Relaxed structures: Im-3m Fe(111) on F-43m BAs(111)B

3 cells of Fe(111) on 4 of BAs(111)B, with [11-2] along [10-1]; the film is strained by −3.3% and −3.3% in the plane and +3.7% along its normal. The learned potential PET-MAD placed the film on the substrate, for up to three pairs of terminations. DFT then relaxed up to 6 Å on each side of the interface, with the rest of the substrate held and the rest of the film rigid, and the same atoms of each slab alone.

The interface (As32B32Fe42), relaxed in r2SCAN+rVV10:
106
Lattice="6.7606 0 0 -3.3803 5.8548 0 0 0 46.08" pbc="T T F"
B 1.694 1.057 6.635
B 0.07 3.866 6.634
B 3.316 3.871 6.636
As -0.113 1.885 6.778
As 3.495 1.893 6.775
As -1.687 4.883 6.837
As 1.692 5.016 6.776
B -0.004 1.949 8.925
B 3.39 1.949 8.926
B 1.693 4.89 8.924
B -1.687 4.881 8.982
As -0.001 0.005 9.631
As 3.387 0.005 9.631
As -1.688 2.926 9.631
As 1.693 2.931 9.617
B 0 0 11.688
B 3.38 0 11.688
B -1.69 2.927 11.688
B 1.69 2.927 11.688
As 1.69 0.976 12.378
As 5.07 0.976 12.378
As 0 3.903 12.378
As 3.38 3.903 12.378
B 1.69 0.976 14.448
B 5.07 0.976 14.448
B 0 3.903 14.448
B 3.38 3.903 14.448
As 0 1.952 15.138
As 3.38 1.952 15.138
As -1.69 4.879 15.138
As 1.69 4.879 15.138
B 0 1.952 17.208
B 3.38 1.952 17.208
B -1.69 4.879 17.208
B 1.69 4.879 17.208
As 0 0 17.898
As 3.38 0 17.898
As -1.69 2.927 17.898
As 1.69 2.927 17.898
B 0 0 19.968
B 3.38 0 19.968
B -1.69 2.927 19.968
B 1.69 2.927 19.968
As 1.69 0.976 20.659
As 5.07 0.976 20.659
As 0 3.903 20.659
As 3.38 3.903 20.659
B 1.705 0.997 22.726
B 5.088 0.999 22.724
B 0.013 3.924 22.735
B 3.396 3.927 22.724
As 0.018 1.969 23.43
As 3.401 1.977 23.406
As -1.677 4.907 23.418
As 1.708 4.91 23.414
B 0.027 1.966 25.517
B 3.437 2.005 25.469
B -1.667 4.925 25.481
B 1.7 4.955 25.482
As 1.738 2.989 26.135
As 3.377 0.076 26.199
As -1.631 2.99 26.201
As 0.026 0.001 26.262
B 1.837 3.135 28.186
Fe 0.686 1.192 28.373
Fe 4.184 3.169 28.423
Fe 0.698 5.19 28.403
Fe 2.944 1.28 29.198
Fe -0.324 3.198 29.209
Fe 2.967 5.091 29.155
Fe 5.243 1.241 29.938
Fe -1.518 5.147 29.953
Fe 1.873 3.201 30.145
Fe 0.733 1.241 30.885
Fe 4.141 3.2 30.892
Fe 0.737 5.169 30.891
Fe 3 1.254 31.731
Fe -0.382 3.207 31.733
Fe 3 5.161 31.717
Fe 5.256 1.258 32.571
Fe 1.877 3.213 32.604
Fe -1.507 5.163 32.571
Fe 0.748 1.258 33.428
Fe 4.136 3.213 33.429
Fe 0.748 5.17 33.429
Fe 3.005 1.264 34.254
Fe -0.375 3.216 34.254
Fe 3.005 5.168 34.254
Fe 5.259 1.264 35.109
Fe 1.878 3.216 35.109
Fe -1.502 5.168 35.109
Fe 0.752 1.264 35.963
Fe 4.132 3.216 35.963
Fe 0.751 5.168 35.963
Fe 3.005 1.264 36.817
Fe -0.375 3.216 36.817
Fe 3.005 5.168 36.817
Fe 5.259 1.264 37.672
Fe 1.878 3.216 37.672
Fe -1.502 5.168 37.672
Fe 0.752 1.264 38.526
Fe 4.132 3.216 38.526
Fe 0.751 5.168 38.526
Fe 3.005 1.264 39.38
Fe -0.375 3.216 39.38
Fe 3.005 5.168 39.38

The strained slab of Im-3m Fe(111) alone (Fe42), relaxed in r2SCAN+rVV10:
42
Lattice="6.7606 0 0 -3.3803 5.8548 0 0 0 25.6" pbc="T T F"
Fe 0.775 1.3 7.373
Fe 4.155 3.252 7.373
Fe 0.775 5.204 7.373
Fe 3.029 1.302 8.22
Fe -0.351 3.253 8.22
Fe 3.029 5.205 8.22
Fe 5.283 1.302 8.907
Fe 1.903 3.254 8.907
Fe -1.477 5.205 8.907
Fe 0.776 1.302 9.862
Fe 4.156 3.253 9.862
Fe 0.776 5.205 9.862
Fe 3.03 1.303 10.703
Fe -0.35 3.254 10.703
Fe 3.03 5.206 10.703
Fe 5.284 1.304 11.542
Fe 1.904 3.255 11.542
Fe -1.476 5.207 11.542
Fe 0.777 1.304 12.409
Fe 4.158 3.256 12.409
Fe 0.777 5.207 12.409
Fe 3.032 1.306 13.227
Fe -0.348 3.257 13.227
Fe 3.032 5.209 13.227
Fe 5.285 1.306 14.082
Fe 1.905 3.257 14.082
Fe -1.475 5.209 14.082
Fe 0.778 1.306 14.936
Fe 4.159 3.257 14.936
Fe 0.778 5.209 14.936
Fe 3.032 1.306 15.79
Fe -0.348 3.257 15.79
Fe 3.032 5.209 15.79
Fe 5.285 1.306 16.644
Fe 1.905 3.257 16.644
Fe -1.475 5.209 16.644
Fe 0.778 1.306 17.499
Fe 4.159 3.257 17.499
Fe 0.778 5.209 17.499
Fe 3.032 1.306 18.353
Fe -0.348 3.257 18.353
Fe 3.032 5.209 18.353

The interface (As32B32Fe42), relaxed in r2SCAN+rVV10:
106
Lattice="6.7606 0 0 -3.3803 5.8548 0 0 0 48" pbc="T T F"
As -1.663 2.957 7.17
B -0.207 2.083 8.669
B 3.592 2.073 8.658
B -1.673 4.651 8.722
B 1.708 4.896 8.953
As 0.042 0.033 9.182
As 3.377 0.029 9.181
As 1.701 2.927 9.182
As 5.051 2.939 9.815
B 0.003 0.014 11.386
B 3.379 0.015 11.385
B 1.688 2.916 11.403
B 5.073 2.915 11.734
As 1.693 0.97 12.104
As 5.07 0.942 12.165
As 0.022 3.932 12.162
As 3.355 3.919 12.157
B 1.69 0.976 14.219
B 5.07 0.976 14.219
B 0 3.903 14.219
B 3.38 3.903 14.219
As 0 1.952 14.909
As 3.38 1.952 14.909
As -1.69 4.879 14.909
As 1.69 4.879 14.909
B 0 1.952 16.979
B 3.38 1.952 16.979
B -1.69 4.879 16.979
B 1.69 4.879 16.979
As 0 0 17.669
As 3.38 0 17.669
As -1.69 2.927 17.669
As 1.69 2.927 17.669
B 0 0 19.739
B 3.38 0 19.739
B -1.69 2.927 19.739
B 1.69 2.927 19.739
As 1.69 0.976 20.429
As 5.07 0.976 20.429
As 0 3.903 20.429
As 3.38 3.903 20.429
B 1.69 0.976 22.499
B 5.07 0.976 22.499
B 0 3.903 22.499
B 3.38 3.903 22.499
As 0 1.952 23.189
As 3.38 1.952 23.189
As -1.69 4.879 23.189
As 1.69 4.879 23.189
B 0.011 1.966 25.242
B -1.682 4.859 25.24
B 1.672 4.877 25.24
B 3.381 1.949 25.31
As 3.38 5.853 25.84
As -1.655 2.923 25.976
As 1.675 2.956 25.979
As -0.018 5.821 25.97
B 3.378 5.849 27.843
B -1.534 2.93 28.086
B 1.603 3.052 28.095
B -0.071 5.712 28.073
As 5.047 0.88 28.559
As 1.627 1.026 28.55
As 3.47 3.925 28.557
Fe -0.006 3.906 29.168
Fe 3.369 1.948 30.002
Fe 3.379 5.851 30.02
Fe -1.084 2.072 30.613
Fe 2.11 3.88 30.608
Fe -1.056 5.756 30.626
Fe 4.549 0.044 31.431
Fe 1.132 1.887 31.44
Fe 4.434 3.92 31.431
Fe -0.008 3.902 32.217
Fe 3.373 1.95 32.35
Fe 3.372 5.852 32.378
Fe -1.123 1.977 33.142
Fe 2.217 3.897 33.143
Fe -1.117 5.831 33.144
Fe 4.501 0.002 34.006
Fe 1.119 1.949 34.008
Fe 4.498 3.901 34.006
Fe 6.754 0 34.861
Fe 3.373 1.952 34.858
Fe -0.006 3.904 34.854
Fe 2.247 0.002 35.683
Fe 5.628 1.953 35.683
Fe 2.247 3.905 35.683
Fe 4.501 0.002 36.537
Fe 1.121 1.953 36.537
Fe 4.501 3.905 36.537
Fe 6.754 0.002 37.392
Fe 3.374 1.953 37.392
Fe -0.006 3.905 37.392
Fe 2.247 0.002 38.246
Fe 5.628 1.953 38.246
Fe 2.247 3.905 38.246
Fe 4.501 0.002 39.1
Fe 1.121 1.953 39.1
Fe 4.501 3.905 39.1
Fe 6.754 0.002 39.954
Fe 3.374 1.953 39.954
Fe -0.006 3.905 39.954
Fe 2.247 0.002 40.809
Fe 5.628 1.953 40.809
Fe 2.247 3.905 40.809
